Relaxed structures from a DFT study of Al(CH3)2Br adsorbed on Al/Sc-terminated Al3Sc(111)

They can include metastable forms and reference structures, such as a clean host or a free molecule. Learned potentials proposed many of the starting structures, and made any amorphous part.

A slab (Al49BrC2H6Sc16), relaxed in rev-vdW-DF2 with the first 32 atoms held:
74
Lattice="11.5808 0 0 -5.7904 10.0292 0 0 0 25" pbc="T T F"
Sc 0 0 6
Al 2.895 0 6
Sc 5.79 0 6
Al 8.686 0 6
Al -1.448 2.507 6
Al 1.448 2.507 6
Al 4.343 2.507 6
Al 7.238 2.507 6
Sc -2.895 5.015 6
Al 0 5.015 6
Sc 2.895 5.015 6
Al 5.79 5.015 6
Al -4.343 7.522 6
Al -1.448 7.522 6
Al 1.448 7.522 6
Al 4.343 7.522 6
Al 1.448 0.836 8.364
Al 4.343 0.836 8.364
Al 7.238 0.836 8.364
Al 10.133 0.836 8.364
Sc 0 3.343 8.364
Al 2.895 3.343 8.364
Sc 5.79 3.343 8.364
Al 8.686 3.343 8.364
Al -1.448 5.85 8.364
Al 1.448 5.85 8.364
Al 4.343 5.85 8.364
Al 7.238 5.85 8.364
Sc -2.895 8.358 8.364
Al 0 8.358 8.364
Sc 2.895 8.358 8.364
Al 5.79 8.358 8.364
Sc 2.888 1.688 10.718
Sc 8.677 1.656 10.698
Al 1.449 4.164 10.729
Sc 5.775 6.685 10.708
Al -0.002 1.694 10.751
Al 5.785 1.688 10.783
Al -1.429 4.158 10.801
Al 4.383 4.16 10.757
Al 7.223 4.167 10.789
Al -2.92 6.693 10.761
Sc -0.014 6.67 10.754
Al 2.884 6.715 10.765
Al -4.321 9.174 10.752
Al -1.478 9.196 10.785
Al 1.447 9.176 10.783
Al 4.296 9.164 10.765
Sc 2.926 5.012 13.039
Sc 5.794 10.015 13.043
Al 10.156 2.438 13.143
Al -1.462 7.597 13.087
Sc 5.786 0.01 13.194
Al 2.847 0.084 13.2
Al 1.419 2.537 13.229
Al 7.229 2.543 13.179
Al 4.377 2.555 13.214
Sc -2.86 5.021 13.188
Al 0.107 4.969 13.207
Al 5.795 5 13.243
Al -4.329 7.549 13.183
Al 1.5 7.509 13.234
Al 2.923 9.975 13.206
Al 4.343 7.522 13.262
H 6.681 0.492 15.298
Al -1.601 9.151 15.335
Br -1.355 5.212 15.393
C 5.881 0.035 15.92
H -3.563 7.889 16.459
H 0.611 9.32 16.545
H 5.538 0.854 16.574
C -2.731 8.515 16.81
H -3.156 9.373 17.355
H -2.134 7.925 17.524

A slab (Al49BrC2H6Sc16), relaxed in rev-vdW-DF2 with the first 32 atoms held:
74
Lattice="11.5808 0 0 -5.7904 10.0292 0 0 0 25" pbc="T T F"
Sc 0 0 6
Al 2.895 0 6
Sc 5.79 0 6
Al 8.686 0 6
Al -1.448 2.507 6
Al 1.448 2.507 6
Al 4.343 2.507 6
Al 7.238 2.507 6
Sc -2.895 5.015 6
Al 0 5.015 6
Sc 2.895 5.015 6
Al 5.79 5.015 6
Al -4.343 7.522 6
Al -1.448 7.522 6
Al 1.448 7.522 6
Al 4.343 7.522 6
Al 1.448 0.836 8.364
Al 4.343 0.836 8.364
Al 7.238 0.836 8.364
Al 10.133 0.836 8.364
Sc 0 3.343 8.364
Al 2.895 3.343 8.364
Sc 5.79 3.343 8.364
Al 8.686 3.343 8.364
Al -1.448 5.85 8.364
Al 1.448 5.85 8.364
Al 4.343 5.85 8.364
Al 7.238 5.85 8.364
Sc -2.895 8.358 8.364
Al 0 8.358 8.364
Sc 2.895 8.358 8.364
Al 5.79 8.358 8.364
Sc 2.895 1.683 10.713
Sc 8.687 1.677 10.721
Sc -0.003 6.693 10.719
Sc 5.789 6.68 10.704
Al 0.001 1.684 10.795
Al 5.791 1.714 10.771
Al -1.423 4.174 10.759
Al 1.414 4.169 10.767
Al 4.367 4.17 10.759
Al 7.209 4.166 10.765
Al -2.892 6.717 10.755
Al 2.891 6.723 10.758
Al -4.34 9.189 10.805
Al -1.482 9.183 10.774
Al 1.472 9.181 10.766
Al 4.335 9.184 10.8
Sc 2.902 5.03 13.048
Sc 5.79 0.007 13.059
Sc -2.901 5.034 13.054
Al -1.433 2.601 13.172
Al 1.448 2.577 13.196
Al 5.788 4.998 13.209
Al -4.337 7.542 13.218
Al -1.467 7.539 13.246
Al 1.473 7.544 13.243
Al 4.338 7.521 13.22
Al -2.862 10.01 13.184
Al 2.847 9.989 13.176
Sc -0.002 0.025 13.253
Al 4.362 2.541 13.258
Al 7.229 2.527 13.273
Al -0.004 5.015 13.258
Al 6.038 7.966 15.76
Br -0.123 0.379 15.927
H 3.476 7.507 16.2
H 4.424 6.002 16.318
H -2.986 8.242 16.269
C 4.438 7.085 16.527
H -3.513 6.566 16.567
C -3.81 7.624 16.656
H 4.504 7.208 17.623
H -3.93 7.848 17.73

A slab (Al49BrC2H6Sc16), relaxed in rev-vdW-DF2 with the first 32 atoms held:
74
Lattice="11.5808 0 0 -5.7904 10.0292 0 0 0 25" pbc="T T F"
Sc 0 0 6
Al 2.895 0 6
Sc 5.79 0 6
Al 8.686 0 6
Al -1.448 2.507 6
Al 1.448 2.507 6
Al 4.343 2.507 6
Al 7.238 2.507 6
Sc -2.895 5.015 6
Al 0 5.015 6
Sc 2.895 5.015 6
Al 5.79 5.015 6
Al -4.343 7.522 6
Al -1.448 7.522 6
Al 1.448 7.522 6
Al 4.343 7.522 6
Al 1.448 0.836 8.364
Al 4.343 0.836 8.364
Al 7.238 0.836 8.364
Al 10.133 0.836 8.364
Sc 0 3.343 8.364
Al 2.895 3.343 8.364
Sc 5.79 3.343 8.364
Al 8.686 3.343 8.364
Al -1.448 5.85 8.364
Al 1.448 5.85 8.364
Al 4.343 5.85 8.364
Al 7.238 5.85 8.364
Sc -2.895 8.358 8.364
Al 0 8.358 8.364
Sc 2.895 8.358 8.364
Al 5.79 8.358 8.364
Sc 2.893 1.666 10.704
Sc 8.681 1.678 10.719
Sc -0.001 6.693 10.719
Sc 5.788 6.696 10.716
Al -0.006 1.706 10.755
Al 5.791 1.704 10.755
Al -1.426 4.168 10.767
Al 1.438 4.169 10.805
Al 4.344 4.174 10.8
Al 7.2 4.167 10.775
Al -2.897 6.729 10.772
Al 2.893 6.698 10.794
Al -4.32 9.185 10.761
Al -1.478 9.181 10.765
Al 1.471 9.188 10.758
Al 4.308 9.183 10.766
Sc 0.004 0.017 13.048
Sc 5.782 0.019 13.051
Sc -2.9 5.022 13.061
Al -1.424 2.531 13.239
Al 1.443 2.509 13.227
Al 4.345 2.525 13.222
Al 7.215 2.523 13.249
Al -0.052 4.981 13.178
Sc 2.89 5.04 13.249
Al 5.819 4.989 13.187
Al 1.458 7.612 13.173
Al 4.339 7.595 13.193
Al -2.905 10.013 13.21
Al 8.679 0 13.258
Al -1.461 7.544 13.271
Al -4.328 7.556 13.261
Al 2.9 2.945 15.748
Br 2.855 5.408 15.93
H 0.315 2.797 16.225
H 5.487 2.872 16.227
H 1.091 1.203 16.414
H 4.754 1.259 16.433
C 1.224 2.285 16.575
C 4.592 2.34 16.582
H 1.31 2.449 17.664
H 4.502 2.512 17.67

A slab (Al49BrC2H6Sc16), relaxed in rev-vdW-DF2 with the first 32 atoms held:
74
Lattice="11.5808 0 0 -5.7904 10.0292 0 0 0 25" pbc="T T F"
Sc 0 0 6
Al 2.895 0 6
Sc 5.79 0 6
Al 8.686 0 6
Al -1.448 2.507 6
Al 1.448 2.507 6
Al 4.343 2.507 6
Al 7.238 2.507 6
Sc -2.895 5.015 6
Al 0 5.015 6
Sc 2.895 5.015 6
Al 5.79 5.015 6
Al -4.343 7.522 6
Al -1.448 7.522 6
Al 1.448 7.522 6
Al 4.343 7.522 6
Al 1.448 0.836 8.364
Al 4.343 0.836 8.364
Al 7.238 0.836 8.364
Al 10.133 0.836 8.364
Sc 0 3.343 8.364
Al 2.895 3.343 8.364
Sc 5.79 3.343 8.364
Al 8.686 3.343 8.364
Al -1.448 5.85 8.364
Al 1.448 5.85 8.364
Al 4.343 5.85 8.364
Al 7.238 5.85 8.364
Sc -2.895 8.358 8.364
Al 0 8.358 8.364
Sc 2.895 8.358 8.364
Al 5.79 8.358 8.364
Sc 2.887 1.673 10.719
Sc 8.676 1.671 10.718
Sc 0.004 6.691 10.704
Sc 5.783 6.685 10.718
Al -0.008 1.712 10.775
Al 5.781 1.707 10.767
Al -1.444 4.181 10.798
Al 1.419 4.162 10.757
Al 4.359 4.162 10.759
Al 7.226 4.176 10.795
Al -2.891 6.701 10.807
Al 2.891 6.72 10.764
Al -4.323 9.181 10.767
Al -1.48 9.184 10.755
Al 1.466 9.179 10.762
Al 4.304 9.175 10.772
Sc 11.571 0.002 13.061
Sc 2.874 5.014 13.051
Sc -0.013 10.018 13.05
Al -1.409 2.499 13.185
Al 7.17 2.475 13.192
Al -0.013 5.004 13.219
Al 5.718 4.963 13.174
Al -1.454 7.525 13.227
Al 1.455 7.542 13.211
Al -4.344 7.583 13.178
Al -2.905 9.999 13.237
Al 1.423 2.521 13.252
Al 4.339 2.514 13.259
Sc 8.66 5.006 13.251
Al 4.315 7.524 13.27
Al 2.873 10.002 13.262
Al -1.17 6.163 15.753
Br 8.356 4.803 15.932
H 0.353 4.057 16.202
H -2.507 8.367 16.255
H 1.288 5.568 16.363
C 0.305 5.101 16.544
H -0.76 8.617 16.498
C -1.584 7.895 16.622
H 0.142 5.092 17.637
H -1.702 7.708 17.703

A slab (Al49BrC2H6Sc16), relaxed in rev-vdW-DF2 with the first 32 atoms held:
74
Lattice="11.5808 0 0 -5.7904 10.0292 0 0 0 25" pbc="T T F"
Sc 0 0 6
Al 2.895 0 6
Sc 5.79 0 6
Al 8.686 0 6
Al -1.448 2.507 6
Al 1.448 2.507 6
Al 4.343 2.507 6
Al 7.238 2.507 6
Sc -2.895 5.015 6
Al 0 5.015 6
Sc 2.895 5.015 6
Al 5.79 5.015 6
Al -4.343 7.522 6
Al -1.448 7.522 6
Al 1.448 7.522 6
Al 4.343 7.522 6
Al 1.448 0.836 8.364
Al 4.343 0.836 8.364
Al 7.238 0.836 8.364
Al 10.133 0.836 8.364
Sc 0 3.343 8.364
Al 2.895 3.343 8.364
Sc 5.79 3.343 8.364
Al 8.686 3.343 8.364
Al -1.448 5.85 8.364
Al 1.448 5.85 8.364
Al 4.343 5.85 8.364
Al 7.238 5.85 8.364
Sc -2.895 8.358 8.364
Al 0 8.358 8.364
Sc 2.895 8.358 8.364
Al 5.79 8.358 8.364
Sc 2.896 1.664 10.707
Sc 8.679 1.671 10.726
Al -1.448 4.167 10.726
Sc 5.802 6.689 10.691
Al 1.435 9.222 10.735
Al -0.001 1.713 10.768
Al 5.781 1.699 10.779
Al 1.442 4.162 10.777
Al 4.347 4.178 10.788
Al 7.193 4.156 10.763
Al -2.894 6.715 10.757
Sc 0.02 6.683 10.756
Al 2.907 6.713 10.801
Al -4.316 9.175 10.752
Al -1.474 9.173 10.805
Al 4.31 9.178 10.767
Sc 0.009 0.003 13.049
Sc 8.664 5.007 13.041
Al -0.098 4.91 13.12
Sc 5.769 0.015 13.187
Al 2.85 0.058 13.203
Al 1.424 2.493 13.199
Al 4.354 2.554 13.205
Al 7.213 2.557 13.213
Sc 2.874 5.038 13.186
Al 5.783 5.007 13.23
Al -1.405 7.442 13.21
Al -4.306 7.552 13.195
Al 1.48 7.63 13.153
Al 4.4 7.556 13.173
Al 2.919 9.99 13.205
Al 10.127 2.507 13.276
H 6.658 0.489 15.288
Br 1.665 6.049 15.343
Al -1.603 9.099 15.336
C 5.871 0.009 15.908
H -3.611 7.942 16.497
H 0.62 9.291 16.515
H 5.522 0.811 16.581
C -2.693 8.443 16.835
H -2.114 7.725 17.439
H -2.98 9.278 17.495
